Relaxed structures from a DFT study of gaseous [InH3]2; name: indium trihydride dimer

They can include metastable forms and fragments. An ion may have rearranged or come apart. Learned potentials proposed many of the starting structures.

The neutral form of (InH3)2 (6 H and 2 In atoms, singlet), relaxed in ωB97X-D3(BJ):
8
pbc="F F F"
In 1.403 0.228 0.175
H 1.792 0.953 1.665
H 0.125 -1.169 0.523
H 2.371 -0.271 -1.134
In -1.403 -0.228 -0.175
H -2.343 0.281 1.149
H -0.12 1.158 -0.546
H -1.825 -0.953 -1.656

The cation of (InH3)2 (6 H and 2 In atoms, charge +1, doublet), relaxed in ωB97X-D3(BJ):
8
pbc="F F F"
In 1.366 0.022 -0.015
H 1.161 1.004 1.339
H 0.1 -1.373 0.238
H 2.241 -0.384 -1.385
In -1.539 -1.573 1.234
H -2.414 -0.065 1.202
H -0.574 1.354 -0.991
H -0.341 1.016 -1.622

The anion of (InH3)2 (6 H and 2 In atoms, charge -1, doublet), relaxed in ωB97X-D3(BJ):
8
pbc="F F F"
In 0.477 1.25 0.628
H 2.221 1.051 0.64
H -0.282 1.221 2.21
H -0.118 2.496 -0.456
In -0.477 -1.249 -0.628
H 0.123 -2.496 0.452
H 0.277 -1.218 -2.212
H -2.221 -1.054 -0.635
